Relaxed surfaces of La10Se19 (P42/n)

Miller indices refer to the conventional cell with roughly a = 9.5 Å, c = 17.2 Å. A slab's termination, or an adsorbate's site, needn't be the most stable one. Unless it was free, the lattice is the bulk crystal's, which may come from another functional.

A (001) slab (20 La and 38 Se atoms), relaxed in r2SCAN+rVV10:
58
Lattice="9.462 0 0 0 9.462 0 0 0 30.5896" pbc="T T F"
Se 0.506 1.4 7.78
Se 4.225 3.331 7.78
Se 2.366 7.097 7.798
Se 7.997 5.189 7.877
Se 6.196 9.004 7.877
La 3.35 0.5 8.509
La 1.381 4.231 8.509
La 7.097 2.366 8.731
La 5.147 6.187 8.83
La 9.046 8.006 8.83
Se 8.378 0.673 11.036
Se 4.997 1.675 11.007
Se 9.196 3.056 11.007
Se 5.815 4.058 11.036
Se 3.043 4.997 11.016
Se 0.66 5.81 10.994
Se 7.097 7.097 11.029
Se 4.071 8.383 10.994
Se 1.688 9.196 11.016
La 8.014 5.137 13.239
La 6.179 9.057 13.239
La 2.366 7.097 13.315
La 0.513 1.405 13.521
La 4.218 3.326 13.521
Se 5.188 6.171 14.035
Se 9.005 8.022 14.035
Se 3.321 0.495 14.212
Se 7.097 2.366 14.173
Se 1.41 4.236 14.212
Se 8.052 5.226 16.378
Se 2.366 7.097 16.417
Se 6.141 8.967 16.378
Se 0.457 1.44 16.554
Se 4.274 3.291 16.554
La 5.244 6.136 17.068
La 8.949 8.057 17.068
La 7.097 2.366 17.274
La 3.283 0.405 17.35
La 1.448 4.326 17.35
Se 7.774 0.266 19.574
Se 5.391 1.079 19.595
Se 2.366 2.366 19.56
Se 8.802 3.652 19.595
Se 6.419 4.465 19.574
Se 3.647 5.404 19.554
Se 0.266 6.406 19.582
Se 4.465 7.787 19.582
Se 1.084 8.789 19.554
La 0.416 1.456 21.759
La 4.315 3.275 21.759
La 2.366 7.097 21.859
La 8.081 5.231 22.081
La 6.112 8.962 22.081
Se 3.266 0.458 22.713
Se 1.465 4.273 22.713
Se 7.097 2.366 22.791
Se 5.237 6.131 22.81
Se 8.956 8.062 22.81

A (001) slab with CO added as an adsorbate (1 C, 20 La, 1 O and 38 Se atoms), relaxed in r2SCAN+rVV10 with the first 29 atoms held:
60
Lattice="9.462 0 0 0 9.462 0 0 0 30.5896" pbc="T T F"
Se 0.506 1.4 6.53
Se 4.225 3.331 6.53
Se 2.366 7.097 6.548
Se 7.997 5.189 6.627
Se 6.196 9.004 6.627
La 3.35 0.5 7.259
La 1.381 4.231 7.259
La 7.097 2.366 7.481
La 5.147 6.187 7.58
La 9.046 8.006 7.58
Se 0.66 5.81 9.744
Se 4.071 8.383 9.744
Se 8.378 0.673 9.786
Se 4.997 1.675 9.757
Se 9.196 3.056 9.757
Se 5.815 4.058 9.786
Se 3.043 4.997 9.766
Se 7.097 7.097 9.779
Se 1.688 9.196 9.766
La 8.014 5.137 11.989
La 6.179 9.057 11.989
La 2.366 7.097 12.065
La 0.513 1.405 12.271
La 4.218 3.326 12.271
Se 5.188 6.171 12.785
Se 9.005 8.022 12.785
Se 7.097 2.366 12.923
Se 3.321 0.495 12.962
Se 1.41 4.236 12.962
Se 8.052 5.226 15.128
Se 6.14 8.968 15.126
Se 2.365 7.095 15.167
Se 0.458 1.44 15.307
Se 4.275 3.292 15.303
La 5.243 6.137 15.817
La 8.949 8.056 15.819
La 7.096 2.366 16.024
La 3.284 0.405 16.102
La 1.449 4.324 16.1
Se 7.763 0.259 18.321
Se 5.395 1.084 18.348
Se 2.382 2.374 18.309
Se 8.792 3.658 18.345
Se 6.412 4.468 18.326
Se 3.647 5.408 18.304
Se 0.264 6.406 18.334
Se 4.469 7.784 18.333
Se 1.089 8.782 18.302
La 0.4 1.459 20.502
La 4.309 3.281 20.515
La 2.364 7.101 20.607
La 8.074 5.231 20.831
La 6.109 8.961 20.828
Se 3.278 0.452 21.47
Se 1.463 4.289 21.473
Se 7.078 2.372 21.56
Se 5.232 6.134 21.565
Se 8.948 8.052 21.575
C 0.538 1.47 23.275
O 0.593 1.482 24.4

A (001) slab with CO added as an adsorbate (1 C, 20 La, 1 O and 38 Se atoms), relaxed in r2SCAN+rVV10 with the first 29 atoms held:
60
Lattice="9.462 0 0 0 9.462 0 0 0 30.5896" pbc="T T F"
Se 0.506 1.4 6.53
Se 4.225 3.331 6.53
Se 2.366 7.097 6.548
Se 7.997 5.189 6.627
Se 6.196 9.004 6.627
La 3.35 0.5 7.259
La 1.381 4.231 7.259
La 7.097 2.366 7.481
La 5.147 6.187 7.58
La 9.046 8.006 7.58
Se 0.66 5.81 9.744
Se 4.071 8.383 9.744
Se 8.378 0.673 9.786
Se 4.997 1.675 9.757
Se 9.196 3.056 9.757
Se 5.815 4.058 9.786
Se 3.043 4.997 9.766
Se 7.097 7.097 9.779
Se 1.688 9.196 9.766
La 8.014 5.137 11.989
La 6.179 9.057 11.989
La 2.366 7.097 12.065
La 0.513 1.405 12.271
La 4.218 3.326 12.271
Se 5.188 6.171 12.785
Se 9.005 8.022 12.785
Se 7.097 2.366 12.923
Se 3.321 0.495 12.962
Se 1.41 4.236 12.962
Se 8.052 5.225 15.128
Se 6.141 8.967 15.127
Se 2.365 7.096 15.167
Se 0.458 1.44 15.305
Se 4.273 3.291 15.305
La 5.244 6.135 15.819
La 8.949 8.055 15.819
La 7.097 2.367 16.026
La 3.284 0.405 16.099
La 1.446 4.325 16.102
Se 7.775 0.265 18.319
Se 5.396 1.08 18.342
Se 2.366 2.365 18.308
Se 6.42 4.469 18.331
Se 3.645 5.406 18.302
Se 0.258 6.401 18.337
Se 4.466 7.785 18.33
Se 1.083 8.782 18.302
Se 8.794 3.66 18.354
La 0.415 1.454 20.502
La 4.315 3.275 20.503
La 2.364 7.095 20.604
La 6.11 8.961 20.822
La 8.078 5.231 20.864
Se 3.265 0.457 21.46
Se 7.091 2.352 21.546
Se 1.475 4.268 21.464
Se 5.224 6.136 21.569
Se 8.958 8.073 21.565
O 8.124 5.158 23.714
C 8.136 5.103 24.842

A (001) slab (20 La and 38 Se atoms), relaxed in HSE06+D4 with the first 29 atoms held:
58
Lattice="9.462 0 0 0 9.462 0 0 0 30.5896" pbc="T T F"
Se 0.506 1.4 6.53
Se 4.225 3.331 6.53
Se 2.366 7.097 6.548
Se 7.997 5.189 6.627
Se 6.196 9.004 6.627
La 3.35 0.5 7.259
La 1.381 4.231 7.259
La 7.097 2.366 7.481
La 5.147 6.187 7.58
La 9.046 8.006 7.58
Se 0.66 5.81 9.744
Se 4.071 8.383 9.744
Se 8.378 0.673 9.786
Se 4.997 1.675 9.757
Se 9.196 3.056 9.757
Se 5.815 4.058 9.786
Se 3.043 4.997 9.766
Se 7.097 7.097 9.779
Se 1.688 9.196 9.766
La 8.014 5.137 11.989
La 6.179 9.057 11.989
La 2.366 7.097 12.065
La 0.513 1.405 12.271
La 4.218 3.326 12.271
Se 5.188 6.171 12.785
Se 9.005 8.022 12.785
Se 7.097 2.366 12.923
Se 3.321 0.495 12.962
Se 1.41 4.236 12.962
Se 8.057 5.23 15.096
Se 2.366 7.097 15.134
Se 6.136 8.963 15.096
Se 0.456 1.438 15.28
Se 4.275 3.293 15.28
La 5.253 6.126 15.776
La 8.94 8.068 15.776
La 7.097 2.366 15.974
La 3.283 0.393 16.054
La 1.448 4.338 16.054
Se 7.713 0.276 18.244
Se 2.366 2.366 18.231
Se 6.48 4.455 18.244
Se 3.635 5.404 18.228
Se 1.096 8.79 18.228
Se 5.393 1.089 18.263
Se 8.8 3.642 18.263
Se 0.28 6.468 18.254
Se 4.451 7.725 18.254
La 0.405 1.455 20.404
La 4.326 3.276 20.404
La 2.366 7.097 20.511
La 8.093 5.237 20.721
La 6.1 8.956 20.721
Se 3.268 0.456 21.336
Se 1.463 4.275 21.336
Se 7.097 2.366 21.419
Se 5.244 6.126 21.431
Se 8.949 8.067 21.431

A (001) slab with CO added as an adsorbate (1 C, 20 La, 1 O and 38 Se atoms), relaxed in HSE06+D4 with the first 29 atoms held:
60
Lattice="9.462 0 0 0 9.462 0 0 0 30.5896" pbc="T T F"
Se 0.506 1.4 6.53
Se 4.225 3.331 6.53
Se 2.366 7.097 6.548
Se 7.997 5.189 6.627
Se 6.196 9.004 6.627
La 3.35 0.5 7.259
La 1.381 4.231 7.259
La 7.097 2.366 7.481
La 5.147 6.187 7.58
La 9.046 8.006 7.58
Se 0.66 5.81 9.744
Se 4.071 8.383 9.744
Se 8.378 0.673 9.786
Se 4.997 1.675 9.757
Se 9.196 3.056 9.757
Se 5.815 4.058 9.786
Se 3.043 4.997 9.766
Se 7.097 7.097 9.779
Se 1.688 9.196 9.766
La 8.014 5.137 11.989
La 6.179 9.057 11.989
La 2.366 7.097 12.065
La 0.513 1.405 12.271
La 4.218 3.326 12.271
Se 5.188 6.171 12.785
Se 9.005 8.022 12.785
Se 7.097 2.366 12.923
Se 3.321 0.495 12.962
Se 1.41 4.236 12.962
Se 8.057 5.23 15.093
Se 2.365 7.094 15.131
Se 6.135 8.963 15.093
Se 0.456 1.439 15.281
Se 4.278 3.291 15.277
La 5.253 6.126 15.773
La 8.939 8.066 15.774
La 7.096 2.365 15.976
La 3.282 0.39 16.055
La 1.452 4.337 16.054
Se 7.707 0.266 18.242
Se 2.387 2.372 18.229
Se 6.468 4.462 18.247
Se 3.648 5.407 18.229
Se 1.092 8.775 18.224
Se 5.391 1.086 18.263
Se 8.794 3.66 18.26
Se 0.274 6.454 18.254
Se 4.458 7.73 18.253
La 0.388 1.457 20.384
La 4.321 3.278 20.409
La 2.365 7.097 20.504
La 8.087 5.236 20.724
La 6.098 8.954 20.72
Se 3.278 0.444 21.344
Se 1.463 4.291 21.349
Se 7.08 2.371 21.436
Se 5.243 6.128 21.441
Se 8.941 8.057 21.447
C 0.541 1.455 23.158
O 0.6 1.456 24.276

A (001) slab with O added as an adsorbate (20 La, 1 O and 38 Se atoms), relaxed in r2SCAN+rVV10 with the first 39 atoms held:
59
Lattice="9.462 0 0 0 9.462 0 0 0 30.5896" pbc="T T F"
Se 0.506 1.4 6.53
Se 4.225 3.331 6.53
Se 2.366 7.097 6.548
Se 7.997 5.189 6.627
Se 6.196 9.004 6.627
La 3.35 0.5 7.259
La 1.381 4.231 7.259
La 7.097 2.366 7.481
La 5.147 6.187 7.58
La 9.046 8.006 7.58
Se 0.66 5.81 9.744
Se 4.071 8.383 9.744
Se 8.378 0.673 9.786
Se 4.997 1.675 9.757
Se 9.196 3.056 9.757
Se 5.815 4.058 9.786
Se 3.043 4.997 9.766
Se 7.097 7.097 9.779
Se 1.688 9.196 9.766
La 8.014 5.137 11.989
La 6.179 9.057 11.989
La 2.366 7.097 12.065
La 0.513 1.405 12.271
La 4.218 3.326 12.271
Se 5.188 6.171 12.785
Se 9.005 8.022 12.785
Se 7.097 2.366 12.923
Se 3.321 0.495 12.962
Se 1.41 4.236 12.962
Se 8.052 5.226 15.128
Se 6.141 8.967 15.128
Se 2.366 7.097 15.167
Se 0.457 1.44 15.304
Se 4.274 3.291 15.304
La 5.244 6.136 15.818
La 8.949 8.057 15.818
La 7.097 2.366 16.024
La 3.283 0.405 16.1
La 1.448 4.326 16.1
Se 7.82 0.268 18.317
Se 5.428 1.032 18.336
Se 2.343 2.353 18.284
Se 3.653 5.392 18.306
Se 0.247 6.413 18.322
Se 1.079 8.82 18.273
Se 8.792 3.678 18.364
Se 6.409 4.478 18.351
Se 4.49 7.759 18.361
La 4.322 3.158 20.435
La 0.457 1.486 20.53
La 2.309 7.146 20.552
La 8.124 5.287 20.883
La 6.219 8.95 20.868
O 6.3 6.663 21.299
Se 3.329 0.447 21.457
Se 7.152 2.396 21.55
Se 1.557 4.306 21.502
Se 9.118 8.171 21.611
Se 4.741 5.845 21.946

A (001) slab with O added as an adsorbate (20 La, 1 O and 38 Se atoms), relaxed in r2SCAN+rVV10 with the first 39 atoms held:
59
Lattice="9.462 0 0 0 9.462 0 0 0 30.5896" pbc="T T F"
Se 0.506 1.4 6.53
Se 4.225 3.331 6.53
Se 2.366 7.097 6.548
Se 7.997 5.189 6.627
Se 6.196 9.004 6.627
La 3.35 0.5 7.259
La 1.381 4.231 7.259
La 7.097 2.366 7.481
La 5.147 6.187 7.58
La 9.046 8.006 7.58
Se 0.66 5.81 9.744
Se 4.071 8.383 9.744
Se 8.378 0.673 9.786
Se 4.997 1.675 9.757
Se 9.196 3.056 9.757
Se 5.815 4.058 9.786
Se 3.043 4.997 9.766
Se 7.097 7.097 9.779
Se 1.688 9.196 9.766
La 8.014 5.137 11.989
La 6.179 9.057 11.989
La 2.366 7.097 12.065
La 0.513 1.405 12.271
La 4.218 3.326 12.271
Se 5.188 6.171 12.785
Se 9.005 8.022 12.785
Se 7.097 2.366 12.923
Se 3.321 0.495 12.962
Se 1.41 4.236 12.962
Se 8.052 5.226 15.128
Se 6.141 8.967 15.128
Se 2.366 7.097 15.167
Se 0.457 1.44 15.304
Se 4.274 3.291 15.304
La 5.244 6.136 15.818
La 8.949 8.057 15.818
La 7.097 2.366 16.024
La 3.283 0.405 16.1
La 1.448 4.326 16.1
Se 7.76 0.254 18.329
Se 5.392 1.108 18.307
Se 2.422 2.399 18.278
Se 6.424 4.487 18.339
Se 3.637 5.394 18.305
Se 0.236 6.39 18.347
Se 4.432 7.751 18.311
Se 8.786 3.689 18.353
Se 1.059 8.765 18.353
La 0.443 1.543 20.435
La 4.365 3.263 20.509
La 2.324 7.017 20.671
La 5.957 8.962 20.766
La 8.17 5.262 20.923
Se 3.234 0.444 21.46
Se 1.57 4.15 21.471
Se 7.137 2.309 21.576
Se 5.282 6.118 21.569
O 0.141 6.981 21.604
Se 8.743 8.59 22.018

A (001) slab with S added as an adsorbate (20 La, 1 S and 38 Se atoms), relaxed in r2SCAN+rVV10 with the first 39 atoms held:
59
Lattice="9.462 0 0 0 9.462 0 0 0 30.5896" pbc="T T F"
Se 0.506 1.4 6.53
Se 4.225 3.331 6.53
Se 2.366 7.097 6.548
Se 7.997 5.189 6.627
Se 6.196 9.004 6.627
La 3.35 0.5 7.259
La 1.381 4.231 7.259
La 7.097 2.366 7.481
La 5.147 6.187 7.58
La 9.046 8.006 7.58
Se 0.66 5.81 9.744
Se 4.071 8.383 9.744
Se 8.378 0.673 9.786
Se 4.997 1.675 9.757
Se 9.196 3.056 9.757
Se 5.815 4.058 9.786
Se 3.043 4.997 9.766
Se 7.097 7.097 9.779
Se 1.688 9.196 9.766
La 8.014 5.137 11.989
La 6.179 9.057 11.989
La 2.366 7.097 12.065
La 0.513 1.405 12.271
La 4.218 3.326 12.271
Se 5.188 6.171 12.785
Se 9.005 8.022 12.785
Se 7.097 2.366 12.923
Se 3.321 0.495 12.962
Se 1.41 4.236 12.962
Se 8.052 5.226 15.128
Se 6.141 8.967 15.128
Se 2.366 7.097 15.167
Se 0.457 1.44 15.304
Se 4.274 3.291 15.304
La 5.244 6.136 15.818
La 8.949 8.057 15.818
La 7.097 2.366 16.024
La 3.283 0.405 16.1
La 1.448 4.326 16.1
Se 7.765 0.244 18.286
Se 5.407 1.085 18.313
Se 6.45 4.492 18.301
Se 3.648 5.421 18.31
Se 4.47 7.756 18.31
Se 1.105 8.743 18.3
Se 2.368 2.416 18.362
Se 8.785 3.671 18.36
Se 0.261 6.377 18.354
La 4.528 3.24 20.432
La 0.359 1.305 20.455
La 2.35 7.071 20.7
La 6.066 8.919 20.793
La 8.163 5.258 20.948
Se 1.611 4.071 21.126
Se 3.28 0.423 21.449
Se 7.163 2.351 21.546
Se 8.849 8.178 21.533
Se 5.264 6.082 21.571
S 0.992 5.452 22.76

A (001) slab with S added as an adsorbate (20 La, 1 S and 38 Se atoms), relaxed in r2SCAN+rVV10 with the first 39 atoms held:
59
Lattice="9.462 0 0 0 9.462 0 0 0 30.5896" pbc="T T F"
Se 0.506 1.4 6.53
Se 4.225 3.331 6.53
Se 2.366 7.097 6.548
Se 7.997 5.189 6.627
Se 6.196 9.004 6.627
La 3.35 0.5 7.259
La 1.381 4.231 7.259
La 7.097 2.366 7.481
La 5.147 6.187 7.58
La 9.046 8.006 7.58
Se 0.66 5.81 9.744
Se 4.071 8.383 9.744
Se 8.378 0.673 9.786
Se 4.997 1.675 9.757
Se 9.196 3.056 9.757
Se 5.815 4.058 9.786
Se 3.043 4.997 9.766
Se 7.097 7.097 9.779
Se 1.688 9.196 9.766
La 8.014 5.137 11.989
La 6.179 9.057 11.989
La 2.366 7.097 12.065
La 0.513 1.405 12.271
La 4.218 3.326 12.271
Se 5.188 6.171 12.785
Se 9.005 8.022 12.785
Se 7.097 2.366 12.923
Se 3.321 0.495 12.962
Se 1.41 4.236 12.962
Se 8.052 5.226 15.128
Se 6.141 8.967 15.128
Se 2.366 7.097 15.167
Se 0.457 1.44 15.304
Se 4.274 3.291 15.304
La 5.244 6.136 15.818
La 8.949 8.057 15.818
La 7.097 2.366 16.024
La 3.283 0.405 16.1
La 1.448 4.326 16.1
Se 5.4 1.113 18.334
Se 2.419 2.386 18.263
Se 6.39 4.503 18.323
Se 3.632 5.416 18.307
Se 4.436 7.768 18.321
Se 1.091 8.764 18.3
Se 7.779 0.251 18.351
Se 8.774 3.716 18.352
Se 0.255 6.375 18.356
La 0.449 1.566 20.406
La 4.334 3.29 20.494
La 2.274 7.03 20.706
La 5.885 8.982 20.812
La 8.079 5.203 20.955
Se 1.559 4.103 21.425
Se 8.793 8.263 21.356
Se 3.175 0.449 21.472
Se 7.074 2.38 21.534
Se 5.202 6.152 21.588
S 0.205 6.821 22.791

A (001) slab with S added as an adsorbate (20 La, 1 S and 38 Se atoms), relaxed in r2SCAN+rVV10 with the first 39 atoms held:
59
Lattice="9.462 0 0 0 9.462 0 0 0 30.5896" pbc="T T F"
Se 0.506 1.4 6.53
Se 4.225 3.331 6.53
Se 2.366 7.097 6.548
Se 7.997 5.189 6.627
Se 6.196 9.004 6.627
La 3.35 0.5 7.259
La 1.381 4.231 7.259
La 7.097 2.366 7.481
La 5.147 6.187 7.58
La 9.046 8.006 7.58
Se 0.66 5.81 9.744
Se 4.071 8.383 9.744
Se 8.378 0.673 9.786
Se 4.997 1.675 9.757
Se 9.196 3.056 9.757
Se 5.815 4.058 9.786
Se 3.043 4.997 9.766
Se 7.097 7.097 9.779
Se 1.688 9.196 9.766
La 8.014 5.137 11.989
La 6.179 9.057 11.989
La 2.366 7.097 12.065
La 0.513 1.405 12.271
La 4.218 3.326 12.271
Se 5.188 6.171 12.785
Se 9.005 8.022 12.785
Se 7.097 2.366 12.923
Se 3.321 0.495 12.962
Se 1.41 4.236 12.962
Se 8.052 5.226 15.128
Se 6.141 8.967 15.128
Se 2.366 7.097 15.167
Se 0.457 1.44 15.304
Se 4.274 3.291 15.304
La 5.244 6.136 15.818
La 8.949 8.057 15.818
La 7.097 2.366 16.024
La 3.283 0.405 16.1
La 1.448 4.326 16.1
Se 7.771 0.268 18.295
Se 5.402 1.077 18.322
Se 2.353 2.399 18.343
Se 6.437 4.462 18.306
Se 3.636 5.389 18.318
Se 0.27 6.414 18.35
Se 4.479 7.758 18.311
Se 1.08 8.805 18.285
Se 8.827 3.676 18.386
La 0.411 1.406 20.541
La 4.395 3.22 20.499
La 2.391 7.198 20.587
La 7.941 5.318 20.825
La 6.128 8.981 20.82
Se 3.336 0.391 21.447
Se 7.123 2.378 21.549
Se 5.193 6.154 21.573
Se 8.927 8.119 21.57
S 2.031 3.155 22.143
Se 1.047 5.17 22.331

A (001) slab (20 La and 38 Se atoms), relaxed in r2SCAN+rVV10 with the first 39 atoms held:
58
Lattice="9.462 0 0 0 9.462 0 0 0 30.5896" pbc="T T F"
Se 0.506 1.4 6.53
Se 4.225 3.331 6.53
Se 2.366 7.097 6.548
Se 7.997 5.189 6.627
Se 6.196 9.004 6.627
La 3.35 0.5 7.259
La 1.381 4.231 7.259
La 7.097 2.366 7.481
La 5.147 6.187 7.58
La 9.046 8.006 7.58
Se 0.66 5.81 9.744
Se 4.071 8.383 9.744
Se 8.378 0.673 9.786
Se 4.997 1.675 9.757
Se 9.196 3.056 9.757
Se 5.815 4.058 9.786
Se 3.043 4.997 9.766
Se 7.097 7.097 9.779
Se 1.688 9.196 9.766
La 8.014 5.137 11.989
La 6.179 9.057 11.989
La 2.366 7.097 12.065
La 0.513 1.405 12.271
La 4.218 3.326 12.271
Se 5.188 6.171 12.785
Se 9.005 8.022 12.785
Se 7.097 2.366 12.923
Se 3.321 0.495 12.962
Se 1.41 4.236 12.962
Se 8.052 5.226 15.128
Se 6.141 8.967 15.128
Se 2.366 7.097 15.167
Se 0.457 1.44 15.304
Se 4.274 3.291 15.304
La 5.244 6.136 15.818
La 8.949 8.057 15.818
La 7.097 2.366 16.024
La 3.283 0.405 16.1
La 1.448 4.326 16.1
Se 7.768 0.261 18.324
Se 5.393 1.078 18.344
Se 2.376 2.363 18.307
Se 8.805 3.652 18.342
Se 6.431 4.467 18.324
Se 3.652 5.403 18.306
Se 0.268 6.406 18.331
Se 4.467 7.781 18.333
Se 1.085 8.785 18.302
La 0.417 1.45 20.503
La 4.326 3.275 20.506
La 2.37 7.09 20.603
La 8.092 5.224 20.828
La 6.113 8.954 20.826
Se 3.273 0.451 21.452
Se 7.104 2.362 21.538
Se 1.475 4.267 21.452
Se 5.244 6.123 21.555
Se 8.959 8.059 21.556

A (001) slab (20 La and 38 Se atoms), relaxed in HSE06+D4 with the first 39 atoms held:
58
Lattice="9.462 0 0 0 9.462 0 0 0 30.5896" pbc="T T F"
Se 0.506 1.4 6.53
Se 4.225 3.331 6.53
Se 2.366 7.097 6.548
Se 7.997 5.189 6.627
Se 6.196 9.004 6.627
La 3.35 0.5 7.259
La 1.381 4.231 7.259
La 7.097 2.366 7.481
La 5.147 6.187 7.58
La 9.046 8.006 7.58
Se 0.66 5.81 9.744
Se 4.071 8.383 9.744
Se 8.378 0.673 9.786
Se 4.997 1.675 9.757
Se 9.196 3.056 9.757
Se 5.815 4.058 9.786
Se 3.043 4.997 9.766
Se 7.097 7.097 9.779
Se 1.688 9.196 9.766
La 8.014 5.137 11.989
La 6.179 9.057 11.989
La 2.366 7.097 12.065
La 0.513 1.405 12.271
La 4.218 3.326 12.271
Se 5.188 6.171 12.785
Se 9.005 8.022 12.785
Se 7.097 2.366 12.923
Se 3.321 0.495 12.962
Se 1.41 4.236 12.962
Se 8.052 5.226 15.128
Se 6.141 8.967 15.128
Se 2.366 7.097 15.167
Se 0.457 1.44 15.304
Se 4.274 3.291 15.304
La 5.244 6.136 15.818
La 8.949 8.057 15.818
La 7.097 2.366 16.024
La 3.283 0.405 16.1
La 1.448 4.326 16.1
Se 7.727 0.27 18.29
Se 5.402 1.082 18.309
Se 2.366 2.366 18.278
Se 8.791 3.649 18.309
Se 6.466 4.461 18.29
Se 3.642 5.407 18.272
Se 0.275 6.459 18.299
Se 4.456 7.734 18.299
Se 1.089 8.786 18.272
La 0.405 1.456 20.447
La 4.326 3.275 20.447
La 2.366 7.097 20.553
La 8.091 5.238 20.769
La 6.102 8.955 20.769
Se 3.268 0.454 21.378
Se 1.463 4.277 21.378
Se 7.097 2.366 21.465
Se 5.244 6.128 21.481
Se 8.949 8.066 21.481

A (001) slab with O added as an adsorbate (20 La, 1 O and 38 Se atoms), relaxed in HSE06+D4 with the first 39 atoms held:
59
Lattice="9.462 0 0 0 9.462 0 0 0 30.5896" pbc="T T F"
Se 0.506 1.4 6.53
Se 4.225 3.331 6.53
Se 2.366 7.097 6.548
Se 7.997 5.189 6.627
Se 6.196 9.004 6.627
La 3.35 0.5 7.259
La 1.381 4.231 7.259
La 7.097 2.366 7.481
La 5.147 6.187 7.58
La 9.046 8.006 7.58
Se 0.66 5.81 9.744
Se 4.071 8.383 9.744
Se 8.378 0.673 9.786
Se 4.997 1.675 9.757
Se 9.196 3.056 9.757
Se 5.815 4.058 9.786
Se 3.043 4.997 9.766
Se 7.097 7.097 9.779
Se 1.688 9.196 9.766
La 8.014 5.137 11.989
La 6.179 9.057 11.989
La 2.366 7.097 12.065
La 0.513 1.405 12.271
La 4.218 3.326 12.271
Se 5.188 6.171 12.785
Se 9.005 8.022 12.785
Se 7.097 2.366 12.923
Se 3.321 0.495 12.962
Se 1.41 4.236 12.962
Se 8.052 5.226 15.128
Se 6.141 8.967 15.128
Se 2.366 7.097 15.167
Se 0.457 1.44 15.304
Se 4.274 3.291 15.304
La 5.244 6.136 15.818
La 8.949 8.057 15.818
La 7.097 2.366 16.024
La 3.283 0.405 16.1
La 1.448 4.326 16.1
Se 1.078 8.821 18.244
Se 7.772 0.27 18.284
Se 5.431 1.025 18.301
Se 2.345 2.352 18.252
Se 8.796 3.675 18.326
Se 6.465 4.469 18.314
Se 3.651 5.388 18.276
Se 0.264 6.474 18.291
Se 4.476 7.705 18.334
La 4.339 3.154 20.377
La 0.447 1.497 20.469
La 2.316 7.153 20.501
La 8.143 5.306 20.81
La 6.223 8.941 20.807
O 6.305 6.658 21.225
Se 3.341 0.445 21.382
Se 1.561 4.316 21.418
Se 7.156 2.399 21.472
Se 9.119 8.181 21.538
Se 4.76 5.848 21.862

A (001) slab with S added as an adsorbate (20 La, 1 S and 38 Se atoms), relaxed in HSE06+D4 with the first 39 atoms held:
59
Lattice="9.462 0 0 0 9.462 0 0 0 30.5896" pbc="T T F"
Se 0.506 1.4 6.53
Se 4.225 3.331 6.53
Se 2.366 7.097 6.548
Se 7.997 5.189 6.627
Se 6.196 9.004 6.627
La 3.35 0.5 7.259
La 1.381 4.231 7.259
La 7.097 2.366 7.481
La 5.147 6.187 7.58
La 9.046 8.006 7.58
Se 0.66 5.81 9.744
Se 4.071 8.383 9.744
Se 8.378 0.673 9.786
Se 4.997 1.675 9.757
Se 9.196 3.056 9.757
Se 5.815 4.058 9.786
Se 3.043 4.997 9.766
Se 7.097 7.097 9.779
Se 1.688 9.196 9.766
La 8.014 5.137 11.989
La 6.179 9.057 11.989
La 2.366 7.097 12.065
La 0.513 1.405 12.271
La 4.218 3.326 12.271
Se 5.188 6.171 12.785
Se 9.005 8.022 12.785
Se 7.097 2.366 12.923
Se 3.321 0.495 12.962
Se 1.41 4.236 12.962
Se 8.052 5.226 15.128
Se 6.141 8.967 15.128
Se 2.366 7.097 15.167
Se 0.457 1.44 15.304
Se 4.274 3.291 15.304
La 5.244 6.136 15.818
La 8.949 8.057 15.818
La 7.097 2.366 16.024
La 3.283 0.405 16.1
La 1.448 4.326 16.1
Se 7.718 0.244 18.254
Se 5.41 1.077 18.277
Se 2.372 2.404 18.327
Se 8.784 3.667 18.317
Se 6.488 4.488 18.263
Se 3.644 5.427 18.278
Se 0.267 6.421 18.317
Se 4.465 7.723 18.277
Se 1.102 8.734 18.272
La 0.34 1.307 20.392
La 4.535 3.245 20.366
La 2.349 7.075 20.641
La 6.057 8.911 20.736
La 8.17 5.264 20.871
Se 1.607 4.075 21.014
Se 3.277 0.419 21.369
Se 7.16 2.352 21.464
Se 5.274 6.077 21.486
Se 8.844 8.175 21.45
S 0.997 5.438 22.657
